Relaxed surfaces of HfN (Fm-3m)

Miller indices refer to the conventional cell with roughly a = 4.5 Å. A slab's termination, or an adsorbate's site, needn't be the most stable one. Unless it was free, the lattice is the bulk crystal's, which may come from another functional.

A (100) slab with CO added as an adsorbate (CHf16N16O), relaxed in r2SCAN with the first 16 atoms held:
34
Lattice="6.3998 0 0 0 6.3998 0 0 0 21.788" pbc="T T F"
N 0 0 6.217
N 3.2 0 6.217
N 0 3.2 6.217
N 3.2 3.2 6.217
Hf 1.6 1.6 6.35
Hf 4.8 1.6 6.35
Hf 1.6 4.8 6.35
Hf 4.8 4.8 6.35
N 1.6 1.6 8.442
N 4.8 1.6 8.442
N 1.6 4.8 8.442
N 4.8 4.8 8.442
Hf 0 0 8.569
Hf 3.2 0 8.569
Hf 0 3.2 8.569
Hf 3.2 3.2 8.569
Hf 1.592 1.565 10.72
Hf 4.799 1.562 10.728
Hf 1.591 4.835 10.72
Hf 4.799 4.837 10.728
N 3.201 3.2 10.837
N 3.214 0 10.889
N 6.38 0 10.866
N 6.395 3.2 10.871
N 1.612 1.711 12.939
Hf 3.208 3.2 12.917
Hf 6.397 3.2 12.949
N 1.612 4.689 12.938
N 4.788 1.619 13.043
N 4.788 4.781 13.043
Hf 0.079 0 13.14
Hf 3.092 0 13.15
C 1.42 6.399 14.833
O 2.539 6.398 15.339

A (100) slab with CO added as an adsorbate (CHf16N16O), relaxed in r2SCAN with the first 16 atoms held:
34
Lattice="6.3998 0 0 0 6.3998 0 0 0 21.788" pbc="T T F"
N 0 0 6.217
N 3.2 0 6.217
N 0 3.2 6.217
N 3.2 3.2 6.217
Hf 1.6 1.6 6.35
Hf 4.8 1.6 6.35
Hf 1.6 4.8 6.35
Hf 4.8 4.8 6.35
N 1.6 1.6 8.442
N 4.8 1.6 8.442
N 1.6 4.8 8.442
N 4.8 4.8 8.442
Hf 0 0 8.569
Hf 3.2 0 8.569
Hf 0 3.2 8.569
Hf 3.2 3.2 8.569
Hf 1.605 1.582 10.649
Hf 4.799 1.606 10.727
Hf 1.603 4.784 10.719
Hf 4.796 4.785 10.708
N 3.209 3.206 10.948
N 6.389 3.205 10.94
N 3.22 6.38 10.902
N 6.378 6.382 10.893
N 1.574 1.548 12.715
N 1.596 4.841 12.95
Hf 0.019 0 13.059
N 4.815 1.6 13.063
Hf 0.014 3.203 13.114
N 4.795 4.771 13.149
Hf 3.203 6.398 13.072
Hf 3.146 3.147 13.152
C 1.667 1.36 14.166
O 1.556 2.739 14.661

A (100) slab with CO added as an adsorbate (CHf16N16O), relaxed in r2SCAN with the first 16 atoms held:
34
Lattice="6.3998 0 0 0 6.3998 0 0 0 21.788" pbc="T T F"
N 0 0 6.217
N 3.2 0 6.217
N 0 3.2 6.217
N 3.2 3.2 6.217
Hf 1.6 1.6 6.35
Hf 4.8 1.6 6.35
Hf 1.6 4.8 6.35
Hf 4.8 4.8 6.35
N 1.6 1.6 8.442
N 4.8 1.6 8.442
N 1.6 4.8 8.442
N 4.8 4.8 8.442
Hf 0 0 8.569
Hf 3.2 0 8.569
Hf 0 3.2 8.569
Hf 3.2 3.2 8.569
Hf 1.582 1.583 10.73
Hf 4.816 1.582 10.729
Hf 1.582 4.817 10.731
Hf 4.817 4.817 10.73
N 6.399 0 10.801
N 3.2 3.2 10.828
N 3.2 0 10.859
N -0.001 3.199 10.859
Hf 3.202 3.2 12.913
Hf 3.199 -0.001 12.953
N 1.625 1.625 13.031
N 4.776 1.624 13.032
Hf 0 3.2 12.953
N 1.626 4.774 13.031
N 4.776 4.776 13.031
Hf 0.002 6.399 13.077
C 0.016 6.378 15.312
O 0.03 6.359 16.466
